Relaxed structures: amorphous SiO2/HfO2 with an oxide layer of 50% B and 50% Ba

Each slab has the added oxide between SiO2 below and HfO2 above. Learned potentials melted, quenched and relaxed it. DFT then relaxed only its middle, for up to 12 steps.

A slab (B4Ba4Hf24O106Si24), relaxed in r2SCAN:
162
Lattice="10.5 0 0 0 10.5 0 0 0 29" pbc="T T F"
O 6.974 1.133 5.101
O 1.548 0.157 5.325
O 4.211 0.313 5.282
O 9.504 0.503 5.291
O 8.792 3.213 5.291
Si 8.408 1.641 5.69
O 10.424 8.464 5.819
O 9.564 5.928 5.939
Si 5.689 0.572 5.952
Si 2.854 0.858 5.997
Si 0.152 10.073 5.985
O 3.076 2.492 6.072
Si 8.686 4.574 6.236
O 7.142 5.053 6.218
O 6.045 9.573 6.446
Si 9.586 7.378 6.716
O 4.683 4.481 6.835
O 8.088 7.968 6.815
O 5.433 1.809 6.988
Si 4.251 2.934 7.134
O 8.391 1.663 7.324
Si 5.97 5.375 7.281
O 5.741 6.997 7.36
Si 6.633 8.383 7.359
O 2.651 0.529 7.608
O 0.215 10.229 7.62
O 0.504 2.255 7.663
O 9.149 4.119 7.73
Si 9.465 2.589 8.126
Si 1.196 0.878 8.241
O 10.138 7.206 8.249
O 3.826 2.789 8.674
O 6.43 4.784 8.717
O 6.766 9.087 8.801
O 9.338 2.132 9.688
O 1.162 1.111 9.823
O 1.908 4.484 9.821
Si 10.344 7.576 9.815
Si 3.253 3.581 9.954
O 1.345 8.248 10.067
Si 7.498 9.268 10.237
Si 5.979 4.588 10.268
O 9.026 8.52 10.279
O 4.377 4.61 10.4
O 7.449 0.364 10.544
O 6.59 3.144 10.72
O 10.416 6.137 10.653
O 3.282 10.175 10.684
Si 0.053 1.895 10.775
Si 0.879 4.845 11.045
O 3.08 2.429 11.053
O 6.219 6.008 11.073
Si 2.541 8.768 11.09
O 3.841 7.718 11.204
O 0.158 3.422 11.318
O 6.492 8.543 11.301
Si 6.779 1.625 11.41
Si 3.659 1.01 11.559
Si 5.427 7.352 11.616
O 5.249 1.107 11.745
O 0.169 0.913 12.064
O 1.597 5.185 12.434
O 1.632 9.14 12.427
O 7.683 1.805 12.686
O 2.807 0.862 12.946
Si 1.302 0.167 13.012
O 5.441 7.317 13.253
O 3.975 5.501 13.442
Si 2.384 5.346 13.865
B 4.585 6.564 14.068
Ba 9.787 7.284 14.085
O 1.87 6.761 14.417
O 0.862 0.281 14.52
O 8.648 10.139 14.612
Hf 7.828 1.569 14.702
O 8.208 3.612 14.954
O 2.244 4.181 14.953
O 6 1.405 15.12
Ba 5.851 9.281 15.138
B 9.517 3.903 15.303
O 4.478 6.845 15.374
O 10.461 2.944 15.466
O 9.906 5.201 15.626
O 3.399 9.467 15.586
Ba 3.124 1.461 15.736
O 7.737 7.501 15.714
O 0.587 8.5 15.941
Hf 10.088 10.238 16.042
Hf 2.469 7.862 16.107
Ba 6.4 5.01 16.152
O 8.617 1.159 16.625
Hf 1.081 4.294 16.688
O 2.111 6.019 17.252
Si 7.861 7.901 17.257
O 0.769 0.748 17.385
O 2.485 3.212 17.602
O 9.216 8.724 17.723
O 6.565 8.735 17.78
O 7.695 6.433 18.012
O 6.726 3.219 18.099
O 9.898 3.497 18.103
O 2.916 8.27 18.135
Hf 8.322 2.044 18.39
B 1.351 0.459 18.559
O 2.623 0.879 18.925
B 8.43 6.075 19.117
O 4.431 4.978 19.187
O 9.803 6.299 19.161
Hf 2.883 6.401 19.164
O 7.85 0.309 19.304
O 0.855 9.985 19.417
Hf 2.796 3.055 19.551
O 1.617 4.863 19.644
Hf 10.055 8.391 19.642
Hf 6.595 9.423 19.71
Hf 6.088 4.005 19.817
Hf 3.119 9.406 19.808
O 4.85 10.261 19.799
Hf 10.141 4.223 19.922
O 7.955 5.151 19.976
O 4.707 2.582 20.237
O 1.36 7.588 20.218
O 4.299 7.639 20.209
O 8.139 7.995 20.224
O 0.99 2.539 20.274
O 8.368 2.721 20.274
O 2.908 3.714 21.875
O 6.42 3.712 21.878
O 9.916 3.714 21.878
O 2.912 8.961 21.87
O 6.42 8.961 21.872
O 9.915 8.962 21.871
O 2.911 1.185 22.07
O 6.416 1.184 22.067
O 9.913 1.185 22.072
O 2.914 6.434 22.07
O 6.412 6.432 22.066
O 9.912 6.433 22.07
Hf 1.162 2.301 22.361
Hf 4.663 2.298 22.354
Hf 8.165 2.302 22.359
Hf 1.162 7.548 22.352
Hf 4.664 7.548 22.355
Hf 8.163 7.55 22.353
Hf 2.912 4.962 23.462
Hf 6.413 4.964 23.461
Hf 9.912 4.963 23.464
Hf 2.912 10.209 23.457
Hf 6.415 10.213 23.457
Hf 9.913 10.21 23.458
O 1.165 3.666 23.837
O 4.66 3.667 23.826
O 8.168 3.668 23.836
O 1.165 8.913 23.827
O 4.664 8.916 23.825
O 8.166 8.916 23.828
O 1.162 0.856 23.887
O 4.664 0.857 23.879
O 8.162 0.859 23.886
O 1.161 6.109 23.885
O 4.664 6.11 23.887
O 8.159 6.111 23.884

A slab (B4Ba4Hf24O106Si24), relaxed in r2SCAN:
162
Lattice="10.5 0 0 0 10.5 0 0 0 29" pbc="T T F"
O 3.003 5.303 5.111
O 2.218 7.992 5.144
O 0.328 6.162 5.344
O 0.389 10.054 5.381
Si 1.937 6.441 5.649
O 3.007 0.001 5.674
O 3.948 2.685 5.665
O 8.006 0.011 5.802
O 5.602 4.932 5.891
O 9.13 8.247 5.87
Si 1.809 9.397 5.907
Si 4.059 4.326 5.957
O 8.254 5.712 6.109
Si 9.542 6.713 6.222
Si 9.46 9.825 6.165
Si 3.913 1.186 6.383
O 5.473 0.71 6.54
Si 6.841 5.403 6.888
Si 6.946 0.243 7.045
O 2.064 6.485 7.274
O 3.537 4.511 7.438
O 1.465 8.93 7.469
O 6.519 6.773 7.712
O 10.076 6.903 7.749
O 9.767 10.467 7.655
O 3.166 1.264 7.829
O 7.048 4.171 7.944
O 6.835 9.361 7.916
O 7.665 1.368 7.997
Si 1.074 7.456 8.11
Si 9.141 1.09 8.671
Si 6.793 7.977 8.771
O 10.055 2.446 8.907
Si 3.467 4.259 8.988
Si 3.055 0.54 9.252
O 2.102 3.423 9.288
O 4.861 3.543 9.333
O 3.588 9.511 9.294
Si 6.424 3.928 9.467
O 3.469 5.688 9.716
O 1.142 7.327 9.7
O 8.123 7.795 9.697
Si 0.576 3.333 9.843
O 5.626 8.066 9.873
O 1.61 0.542 10.018
O 0.018 4.843 10.03
O 8.98 0.356 10.094
O 4.041 1.379 10.217
O 7.04 2.612 10.258
O 6.598 5.162 10.488
Si 4.373 8.798 10.532
Si 0.582 6.199 10.757
O 0.722 2.617 11.312
Si 3.394 6.132 11.275
Si 8.41 7.632 11.293
O 3.51 7.736 11.345
Si 1.288 1.108 11.521
O 9.846 6.902 11.528
Si 9.007 0.151 11.684
Si 4.248 0.932 11.739
O 1.852 5.775 11.678
O 4.767 9.902 11.674
Si 6.889 2.394 11.853
O 8.476 9.138 12.006
O 4.619 5.428 12.062
O 7.282 6.835 12.13
O 0.061 0.283 12.198
Si 6.33 5.405 12.201
O 8.016 1.298 12.335
O 2.715 1.099 12.401
O 5.418 1.835 12.385
O 7.039 3.846 12.568
O 6.219 5.722 13.932
O 2.267 7.111 14.195
O 1.116 4.89 14.321
B 1.398 6.138 14.648
B 5.244 5.249 14.83
Ba 2.624 3.037 14.938
O 5.045 3.941 15.028
Ba 7.049 8.102 14.959
O 4.72 9.075 15.026
Ba 7.763 3.548 15.265
O 0.884 1.083 15.642
O 8.903 1.093 15.634
O 4.677 6.242 15.666
Hf 3.319 7.992 15.658
O 8.845 6.181 15.766
O 0.804 6.616 15.929
B 10.145 1.397 16.049
B 9.967 6.719 16.276
Ba 4.941 0.567 16.71
O 2.677 9.52 16.986
O 7.031 9.691 17.226
O 2.901 1.908 17.422
O 6.943 2.023 17.398
O 10.145 2.053 17.37
O 3.056 4.588 17.445
O 6.667 4.644 17.443
O 3.171 7.098 17.547
O 9.846 7.347 17.503
O 6.603 7.113 17.573
O 10.129 10.001 17.599
Hf 1.425 0.525 17.737
O 10.136 4.775 17.672
Hf 8.357 0.566 17.802
Hf 4.904 5.789 17.818
Hf 1.45 5.697 17.987
Hf 8.277 5.826 18.002
O 4.833 9.554 18.891
Hf 3.181 3.092 19.031
Hf 6.579 3.139 19.037
Hf 3.164 8.515 19.05
Hf 6.599 8.566 18.99
Hf 10.122 3.231 19.103
Hf 10.107 8.627 19.115
O 4.868 4.342 19.194
O 1.464 9.62 19.3
O 1.426 4.292 19.394
O 8.329 4.32 19.356
O 8.342 9.647 19.382
O 1.298 1.775 19.467
O 8.454 1.805 19.497
O 4.888 1.888 19.488
O 4.841 7.048 19.484
O 1.322 7.073 19.451
O 8.382 7.108 19.535
O 3.12 2.969 21.176
O 6.617 2.97 21.172
O 10.118 2.971 21.173
O 3.121 8.217 21.16
O 6.624 8.22 21.159
O 10.127 8.217 21.157
O 3.122 0.442 21.363
O 6.621 0.444 21.367
O 10.124 0.444 21.361
O 3.124 5.687 21.359
O 6.622 5.691 21.351
O 10.123 5.69 21.357
Hf 1.374 6.805 21.639
Hf 4.873 6.806 21.638
Hf 8.373 6.808 21.637
Hf 1.372 1.558 21.655
Hf 4.871 1.559 21.659
Hf 8.373 1.559 21.656
Hf 3.122 9.466 22.747
Hf 6.623 9.468 22.749
Hf 10.124 9.466 22.745
Hf 3.123 4.222 22.758
Hf 6.622 4.226 22.753
Hf 10.12 4.223 22.755
O 1.368 2.924 23.13
O 4.873 2.927 23.133
O 8.37 2.929 23.128
O 1.372 8.169 23.115
O 4.876 8.174 23.11
O 8.375 8.175 23.11
O 1.372 0.111 23.177
O 4.869 0.114 23.182
O 8.375 0.115 23.177
O 1.372 5.367 23.173
O 4.874 5.372 23.173
O 8.369 5.373 23.171

A slab (B4Ba4Hf24O106Si24), relaxed in r2SCAN:
162
Lattice="10.5 0 0 0 10.5 0 0 0 29" pbc="T T F"
O 5.545 3.432 5.23
O 0.218 3.483 5.226
O 7.656 1.917 5.299
O 2.867 2.865 5.264
O 0.972 0.906 5.362
O 0.403 8.743 5.419
O 8.999 10.304 5.419
O 10.279 6.094 5.536
O 8.203 4.44 5.635
Si 1.363 2.436 5.752
Si 7.058 3.302 5.847
O 2.228 7.192 5.949
Si 0.024 10.211 5.94
Si 9.795 4.607 5.986
Si 4.264 2.882 6.11
Si 7.805 0.562 6.164
Si 0.621 7.326 6.159
O 6.435 10.212 6.16
O 4.045 9.175 6.409
O 4.459 1.349 6.638
Si 5.028 10.358 6.942
Si 3.308 7.849 6.957
O 4.31 6.599 7.247
O 1.403 2.57 7.374
O 6.815 3.069 7.418
O 4.238 3.925 7.367
O 10.083 4.404 7.597
O 0.079 10.281 7.578
O 8.265 0.832 7.709
O 0.199 7.421 7.744
O 2.075 5.135 7.779
Si 3.682 5.298 8.001
Si 1.043 3.939 8.174
O 2.537 8.238 8.346
O 5.268 10.115 8.521
Si 9.358 0.05 8.63
Si 6.522 3.617 8.882
O 6.019 5.176 8.973
Si 1.151 7.763 9.026
O 8.703 9.146 8.985
O 5.438 2.625 9.55
O 8.007 6.736 9.55
O 1.124 3.498 9.694
O 3.631 5.396 9.673
O 9.809 1.009 9.839
O 7.818 3.949 9.843
O 1.344 6.534 10.079
Si 8.01 8.234 10.098
O 0.625 8.914 10.071
Si 5.251 9.68 10.08
Si 7.18 5.471 10.166
O 6.633 8.948 10.462
O 4.153 8.655 10.671
Si 4.842 2.088 10.936
Si 2.604 5.853 10.85
O 5.047 0.505 10.958
O 3.247 2.394 11.077
Si 1.801 3.14 11.105
Si 9.887 1.309 11.424
O 8.908 8.306 11.456
Si 10.43 8.871 11.535
O 6.795 5.716 11.664
O 2.088 4.589 11.766
O 8.452 1.852 11.9
O 0.633 2.284 11.854
O 3.278 6.734 12.027
O 10.276 10.386 12.128
O 5.784 2.655 12.163
Si 4.025 8.182 12.243
O 0.651 7.956 12.633
Si 7.109 1.855 12.825
O 3.054 9.313 12.924
O 5.25 7.932 13.21
O 6.651 0.456 13.363
Ba 5.571 5.346 13.754
B 2.278 9.992 13.773
B 0.492 8.233 13.998
O 7.409 2.852 14.116
Ba 7.576 8.684 14.127
O 2.513 0.771 14.198
O 1.127 9.454 14.372
O 10.258 7.515 14.818
O 9.464 1.843 14.857
B 8.337 2.573 15.133
Hf 0.811 1.184 15.312
Ba 5.045 1.182 15.381
O 4.584 3.768 15.661
Ba 9.935 5.259 15.92
O 1.464 2.847 16.091
O 7.182 6.761 16.07
O 7.072 10.247 16.107
O 8.104 3.221 16.301
O 1.03 0.116 16.855
B 4.717 4.237 16.885
O 5.869 4.326 17.635
O 3.612 4.653 17.71
O 3.531 1.52 17.919
Hf 2.103 3.231 17.937
Hf 7.336 6.995 17.944
O 8.77 8.506 17.931
Hf 7.538 10.27 17.921
O 3.242 8.762 18.048
O 8.818 1.45 18.058
O 8.409 5.175 18.175
O 6.262 1.391 18.338
Hf 7.508 3.16 18.302
O 0.582 4.413 18.26
Hf 2.235 10.419 18.411
O 6.198 8.936 18.616
O 1.234 1.845 19.084
O 5.703 6.587 19.059
O 0.488 6.847 19.365
Hf 4.478 8.297 19.49
Hf 4.721 1.717 19.612
Hf 4.686 4.958 19.561
Hf 9.865 5.237 19.612
Hf 9.876 8.411 19.637
O 0.664 9.973 19.603
Hf 9.944 1.297 19.668
O 6.008 3.365 19.909
O 8.883 3.21 19.986
O 3.375 3.273 19.985
O 3.471 6.624 20.136
O 8.515 6.831 20.116
O 8.606 10.227 20.088
O 3.704 10.343 20.061
O 4.592 1.497 21.73
O 9.843 1.498 21.732
O 4.595 4.999 21.732
O 9.845 4.998 21.733
O 4.594 8.497 21.732
O 9.844 8.497 21.731
O 2.065 1.496 21.926
O 7.316 1.495 21.925
O 2.065 4.994 21.927
O 7.316 4.994 21.927
O 2.066 8.493 21.927
O 7.315 8.494 21.927
Hf 3.179 3.244 22.215
Hf 8.431 3.244 22.215
Hf 3.18 6.744 22.216
Hf 8.43 6.745 22.215
Hf 3.179 10.245 22.214
Hf 8.429 10.245 22.214
Hf 0.594 1.493 23.315
Hf 5.843 1.493 23.315
Hf 0.594 4.993 23.317
Hf 5.844 4.993 23.317
Hf 0.594 8.491 23.317
Hf 5.844 8.492 23.315
O 1.74 3.243 23.741
O 4.548 3.247 23.687
O 6.99 3.243 23.739
O 9.797 3.247 23.689
O 1.738 6.741 23.74
O 4.547 6.747 23.691
O 6.988 6.742 23.739
O 9.797 6.748 23.691
O 1.739 10.243 23.737
O 4.547 10.248 23.688
O 6.989 10.242 23.738
O 9.798 10.247 23.688

A slab (B4Ba4Hf24O106Si24), relaxed in r2SCAN:
162
Lattice="10.5 0 0 0 10.5 0 0 0 29" pbc="T T F"
O 1.528 5.65 5.243
O 10.086 7.745 5.342
O 2.357 2.89 5.444
O 7.409 8.107 5.431
O 4.692 8.739 5.384
O 2.846 0.21 5.492
O 0.362 1.265 5.518
O 3.949 4.829 5.868
Si 0.961 7.053 5.925
O 2.122 8.178 5.863
O 8.904 10.155 5.912
Si 1.901 1.433 6.006
Si 2.369 4.428 5.998
O 8.444 2.309 6.144
Si 8.849 8.543 6.064
Si 3.306 9.261 6.09
O 6.804 4.389 6.157
Si 5.981 8.136 6.194
Si 9.491 1.085 6.364
Si 5.364 5.053 6.638
O 5.612 6.641 6.677
Si 8.04 3.655 6.967
O 9.398 4.539 7.219
O 0.579 6.617 7.442
O 1.598 4.3 7.454
O 6.166 9.104 7.502
O 1.927 1.31 7.639
O 8.875 8.168 7.638
O 3.611 9.394 7.69
O 9.86 1.13 7.951
Si 0.256 5.11 7.957
O 5.057 4.369 8.069
O 7.438 3.297 8.444
Si 4.966 9.235 8.581
Si 0.757 1.27 8.755
Si 5.949 3.509 9.065
O 5.128 2.133 9.246
Si 8.95 8.229 9.27
O 4.796 7.821 9.401
O 0.21 5.17 9.553
O 1.084 10.444 9.623
O 0.863 2.524 9.744
O 8.073 6.936 9.736
O 10.481 8.131 9.791
O 5.18 10.214 9.79
O 8.344 9.49 10.116
O 7.277 1.302 10.338
Si 5.664 1.114 10.361
O 3.453 5.844 10.393
O 5.649 4.24 10.491
Si 1.067 9.094 10.513
Si 3.811 7.419 10.614
O 2.49 8.33 10.567
O 8.498 4.489 10.781
Si 10.091 4.896 11.019
O 3.086 3.341 11.051
Si 4.148 4.549 11.077
Si 8.11 6.062 11.095
Si 8.117 0.203 11.179
Si 1.56 2.815 11.183
O 9.473 0.87 11.749
O 0.595 3.956 11.838
O 9.61 6.281 11.811
O 5.18 1.185 11.899
O 6.879 6.42 12.022
O 0.718 9.505 12.049
O 1.564 1.499 12.098
O 4.536 7.511 12.109
O 7.146 10.375 12.467
Si 0.336 0.498 12.629
O 4.527 4.99 12.594
Si 5.465 6.332 12.79
B 5.949 0.555 12.916
O 7.306 4.395 14.136
O 5.642 0.669 14.184
O 0.175 0.762 14.165
O 5.739 6.263 14.374
O 0.651 5.481 14.58
B 6.195 4.782 14.708
Ba 8.197 1.759 14.854
Ba 8.868 6.421 14.947
Ba 3.092 1.29 15.054
Ba 3.05 6.076 15.198
B 0.548 4.328 15.291
O 9.765 3.853 15.642
O 5.36 4.149 15.552
O 1.772 3.713 15.673
O 9.642 9.114 15.669
O 1.658 9.384 15.702
B 0.342 9.702 15.978
O 0.236 10.48 17.214
O 3.839 2.546 17.331
O 7.445 2.585 17.283
O 3.928 7.804 17.286
O 7.348 7.822 17.296
O 7.46 5.097 17.366
O 3.954 10.327 17.391
O 7.334 10.33 17.432
O 3.792 5.078 17.477
O 0.399 2.591 17.603
Hf 5.642 3.79 17.594
O 0.435 5.157 17.553
O 0.423 7.954 17.615
Hf 9.2 3.785 17.735
Hf 2.244 8.967 17.731
Hf 9.041 8.995 17.729
Hf 2.108 3.729 17.812
Hf 5.659 9.007 17.81
Hf 3.908 1.187 18.935
Hf 7.391 1.21 18.926
Hf 7.39 6.38 18.924
Hf 0.366 1.156 18.977
Hf 3.908 6.391 18.981
Hf 0.406 6.476 19.02
O 5.647 2.294 19.072
O 9.094 2.29 19.215
O 2.243 7.528 19.211
O 9.064 7.528 19.174
O 5.647 7.558 19.195
O 2.183 2.248 19.261
O 5.658 4.996 19.325
O 2.089 10.239 19.322
O 9.122 5.016 19.412
O 5.627 10.248 19.415
O 9.175 10.255 19.369
O 2.156 5.008 19.462
O 0.389 0.895 21.081
O 3.89 0.893 21.083
O 7.392 0.896 21.082
O 0.392 6.143 21.08
O 3.891 6.143 21.078
O 7.39 6.146 21.08
O 0.394 3.617 21.277
O 3.893 3.617 21.277
O 7.392 3.618 21.276
O 0.397 8.868 21.278
O 3.893 8.867 21.278
O 7.393 8.869 21.277
Hf 2.143 4.731 21.565
Hf 5.643 4.732 21.564
Hf 9.143 4.732 21.563
Hf 2.145 9.982 21.568
Hf 5.643 9.982 21.567
Hf 9.145 9.982 21.565
Hf 0.393 2.145 22.666
Hf 3.893 2.147 22.667
Hf 7.393 2.147 22.666
Hf 0.394 7.395 22.665
Hf 3.893 7.394 22.665
Hf 7.392 7.396 22.665
O 9.143 0.85 23.038
O 2.141 0.854 23.037
O 5.643 0.853 23.037
O 2.145 6.103 23.034
O 5.641 6.102 23.035
O 9.142 6.1 23.035
O 2.143 3.295 23.095
O 5.643 3.294 23.092
O 9.143 3.291 23.088
O 2.143 8.544 23.096
O 5.643 8.543 23.093
O 9.143 8.54 23.088

A slab (B4Ba4Hf24O106Si24), relaxed in r2SCAN:
162
Lattice="10.5 0 0 0 10.5 0 0 0 29" pbc="T T F"
O 2.196 9.582 5.18
O 3.457 1.497 5.319
O 4.907 9.695 5.338
O 2.229 6.995 5.465
O 3.56 4.339 5.562
O 10.252 8.343 5.695
Si 3.481 10.419 5.75
Si 1.383 8.343 5.898
O 7.583 8.795 5.95
Si 3.714 2.834 6.249
Si 2.72 5.62 6.228
Si 6.082 9.27 6.415
O 9.355 0.16 6.535
O 10.402 2.577 6.459
O 1.267 4.969 6.549
Si 9.071 9.065 6.606
O 5.261 2.635 6.769
O 6.335 0.138 7.23
Si 0.986 3.529 7.223
Si 9.438 1.567 7.315
O 2.467 2.821 7.346
O 5.471 8.047 7.278
O 3.37 10.364 7.39
O 7.912 2.169 7.468
O 3.667 6.087 7.475
O 1.453 8.596 7.504
Si 6.341 1.71 7.585
O 9.073 8.654 8.194
Si 4.519 7.212 8.287
Si 2.511 9.425 8.408
O 0.241 3.894 8.597
O 10.253 1.353 8.709
O 9.43 6.233 8.935
O 3.45 8.221 8.998
O 5.825 1.883 9.106
O 5.372 6.533 9.484
Si 9.126 7.72 9.506
O 1.546 10.057 9.482
Si 10.041 4.907 9.638
Si 0.42 0.636 9.969
O 7.621 7.769 10.1
O 8.718 4.235 10.327
Si 5.595 1.915 10.684
O 0.675 5.263 10.744
Si 6.322 7.062 10.692
O 10.145 8.113 10.699
O 9.719 0.07 10.887
O 1.466 1.405 10.955
O 4.118 2.399 11.143
O 5.905 0.425 11.272
O 6.622 3.003 11.314
Si 7.594 4.276 11.481
O 6.798 5.723 11.561
O 5.565 8.182 11.618
O 3.512 9.951 11.736
Si 10.028 9.28 11.899
Si 2.172 0.371 12.027
Si 5.116 9.731 12.084
Si 0.966 4.637 12.207
O 0.027 3.326 12.329
O 2.49 4.123 12.412
O 1.058 9.752 12.483
Si 3.486 2.824 12.614
O 8.291 3.933 12.93
O 9 8.914 13.019
O 2.677 1.459 13.148
B 9.456 3.192 13.129
O 0.464 5.671 13.328
O 5.426 9.855 13.641
O 4.598 3.216 13.662
O 9.482 2.234 14.079
Ba 6.619 1.892 14.437
Ba 7.139 7.604 14.395
B 0.803 6.026 14.639
O 1.932 6.64 14.912
Ba 3.095 9.23 14.998
Ba 3.892 5.189 15.374
O 6.646 5.161 15.572
O 10.387 5.564 15.613
O 9.914 0.329 15.663
Si 9.925 1.966 15.652
O 0.857 2.53 16.139
O 4.858 7.791 16.061
O 8.695 8.487 16.229
O 8.547 2.492 16.338
O 0.968 8.74 16.28
O 5.422 3.315 16.447
Si 10.014 9.406 16.371
B 6.412 4.307 16.534
B 10.252 5.583 16.95
O 10.146 4.446 17.747
O 10.209 6.744 17.745
O 3.168 1.501 17.864
O 6.967 4.299 17.862
O 3.039 6.747 17.901
O 3.148 9.281 17.917
O 3.105 4.051 17.97
O 6.68 6.846 17.981
Hf 4.889 7.943 18.017
O 6.594 9.355 18
O 6.564 1.645 18.118
Hf 1.466 2.667 18.146
O 9.985 9.499 18.052
Hf 1.506 8.03 18.212
O 10.115 1.792 18.282
Hf 4.769 2.676 18.326
Hf 8.218 8.101 18.273
Hf 8.306 2.676 18.362
Hf 3.156 0.07 19.503
Hf 3.097 5.404 19.488
Hf 6.673 5.485 19.53
Hf 6.554 0.134 19.56
Hf 10.131 0.275 19.632
Hf 10.157 5.433 19.609
O 4.857 6.463 19.611
O 1.476 1.244 19.713
O 1.347 6.544 19.739
O 8.458 6.569 19.712
O 4.801 1.243 19.824
O 8.316 1.236 19.858
O 1.293 3.962 19.886
O 4.958 3.97 19.902
O 1.372 9.21 19.907
O 4.85 9.203 19.949
O 8.428 4.013 19.965
O 8.34 9.225 19.985
O 6.625 5.101 21.649
O 10.123 5.101 21.649
O 3.12 10.348 21.63
O 6.622 10.348 21.633
O 10.123 10.349 21.631
O 3.123 5.099 21.65
O 3.128 2.575 21.839
O 6.627 2.577 21.841
O 10.125 2.578 21.84
O 3.125 7.823 21.834
O 6.624 7.822 21.832
O 10.124 7.822 21.832
Hf 1.377 3.691 22.135
Hf 4.876 3.691 22.136
Hf 8.375 3.693 22.135
Hf 1.374 8.94 22.116
Hf 4.875 8.939 22.115
Hf 8.375 8.938 22.116
Hf 3.126 1.101 23.218
Hf 6.626 1.103 23.22
Hf 10.125 1.103 23.218
Hf 3.124 6.36 23.229
Hf 6.624 6.359 23.23
Hf 10.124 6.358 23.228
O 1.372 5.067 23.604
O 4.874 5.067 23.604
O 8.373 5.067 23.605
O 1.373 7.508 23.649
O 1.376 10.314 23.584
O 4.873 10.314 23.582
O 8.377 10.312 23.583
O 1.376 2.252 23.655
O 4.878 2.252 23.658
O 8.376 2.251 23.657
O 4.874 7.509 23.651
O 8.374 7.508 23.651

A slab (B4Ba4Hf24O106Si24), relaxed in r2SCAN:
162
Lattice="10.5 0 0 0 10.5 0 0 0 29" pbc="T T F"
O 2.8 1.732 5.079
O 3.78 4.45 5.173
O 2.109 9.531 5.312
O 5.702 6.305 5.428
O 2.849 6.98 5.505
Si 4.111 5.93 5.823
Si 3.501 2.99 5.862
O 8.087 7.658 5.898
Si 2.239 0.499 6.01
O 0.204 7.961 6.21
Si 1.842 8.138 6.154
O 8.111 5.045 6.3
Si 7.133 6.383 6.3
O 0.777 1.049 6.437
O 4.866 2.257 6.352
O 9.102 10.183 6.415
O 8.94 2.442 6.725
Si 9.228 8.556 6.667
Si 9.775 1.052 7.024
O 2.535 3.349 7.126
O 3.264 0.193 7.291
Si 8.142 3.76 7.325
O 4.159 5.885 7.447
O 6.579 3.515 7.603
O 2.259 8.384 7.722
Si 5.511 2.351 7.826
O 6.653 6.576 7.842
O 4.837 8.443 7.856
Si 3.508 9.333 8.185
Si 5.133 6.892 8.29
O 8.918 8.432 8.258
O 6.283 1.079 8.472
O 9.939 0.973 8.644
Si 2.794 3.078 8.695
O 8.663 4.085 8.836
O 4.367 2.756 8.895
O 1.837 1.868 9.216
O 0.268 6.894 9.532
Si 9.345 7.693 9.63
O 2.419 4.268 9.732
O 3.684 9.845 9.675
Si 0.334 1.653 9.796
O 5.316 6.635 9.873
O 8.209 6.631 9.914
Si 6.68 0.89 10.04
B 1.363 7.368 10.209
O 10.112 2.933 10.364
Si 8.541 3.561 10.428
O 1.486 8.722 10.425
O 7.045 9.817 10.351
O 7.612 2.115 10.541
Si 6.788 6.223 10.545
O 6.853 4.627 10.693
O 2.292 6.593 10.789
O 5.284 1.043 10.928
O 9.505 8.707 10.934
O 0.355 0.555 10.972
Si 4.193 10.327 11.101
Si 2.289 4.996 11.193
Si 0.379 9.507 11.297
Si 6.611 8.942 11.692
O 6.786 7.33 11.801
O 4.991 9.141 11.862
O 3.011 0.404 11.985
O 8.828 4.154 11.966
O 0.931 4.739 12.061
O 3.55 4.789 12.15
Ba 5.423 3.26 12.441
O 0.897 9.474 12.858
O 7.429 9.735 12.871
Si 10.065 4.592 12.955
Si 2.076 0.094 13.279
O 1.417 1.512 13.604
O 9.652 5.87 13.816
O 10.201 3.394 14.11
Ba 3.928 6.621 14.067
B 6.987 9.629 14.154
O 2.976 10.009 14.443
O 9.616 0.833 14.567
O 6.066 8.762 14.563
Si 0.315 2.002 14.683
O 5.518 4.509 14.748
Ba 10.009 8.063 15.006
O 7.514 10.438 15.179
B 8.503 0.957 15.345
O 1.886 7.776 15.582
O 3.979 2.821 15.66
B 5.122 3.591 15.68
Ba 8.103 4.582 15.956
O 0.889 2.03 16.157
O 8.287 1.96 16.198
Hf 3.027 9.164 16.25
O 4.557 7.81 16.452
Hf 6.245 9.172 16.64
O 4.66 0.072 16.675
O 7.894 7.924 16.67
O 5.93 3.25 16.767
Hf 4.477 1.968 17.449
O 9.843 0.247 17.738
O 2.268 10.223 17.746
O 6.882 0.208 17.907
O 3.328 5.207 17.854
O 9.49 5.77 17.98
Hf 0.976 1.295 18.089
O 6.383 5.742 18.131
Hf 8.441 1.488 18.31
O 2.71 2.5 18.349
Hf 4.469 6.741 18.277
Hf 7.972 7.054 18.499
O 5.971 8.282 18.521
O 10.258 2.696 18.848
O 7.921 3.419 18.837
O 3.149 7.983 19.019
O 4.944 3.044 19.27
Hf 3.027 4.195 19.493
Hf 9.815 4.526 19.522
Hf 6.38 4.361 19.642
Hf 2.92 9.797 19.705
O 8.213 8.47 19.774
Hf 6.721 9.756 19.751
O 4.696 0.121 19.997
O 1.218 5.063 19.96
O 1.367 0.509 20.058
O 8.027 0.747 20.141
O 4.616 5.603 20.104
O 8.118 5.63 20.174
O 2.927 4.412 21.772
O 6.427 4.411 21.774
O 9.926 4.413 21.776
O 2.927 9.66 21.773
O 6.426 9.661 21.774
O 9.925 9.662 21.772
O 2.927 1.688 21.969
O 6.427 1.689 21.971
O 9.927 1.689 21.97
O 2.927 6.939 21.971
O 6.428 6.938 21.97
O 9.928 6.94 21.967
Hf 1.176 0.576 22.255
Hf 4.677 0.575 22.257
Hf 8.176 0.577 22.257
Hf 1.176 5.826 22.258
Hf 4.677 5.826 22.258
Hf 8.177 5.825 22.258
Hf 2.927 3.162 23.356
Hf 6.427 3.163 23.358
Hf 9.927 3.162 23.358
Hf 2.927 8.412 23.358
Hf 6.428 8.411 23.357
Hf 9.927 8.411 23.356
O 1.18 4.456 23.73
O 4.673 4.456 23.731
O 8.174 4.458 23.732
O 1.175 9.706 23.728
O 4.676 9.706 23.731
O 8.175 9.706 23.73
O 1.176 2.015 23.781
O 4.677 2.016 23.782
O 8.177 2.017 23.783
O 1.176 7.266 23.782
O 4.678 7.266 23.782
O 8.179 7.265 23.783
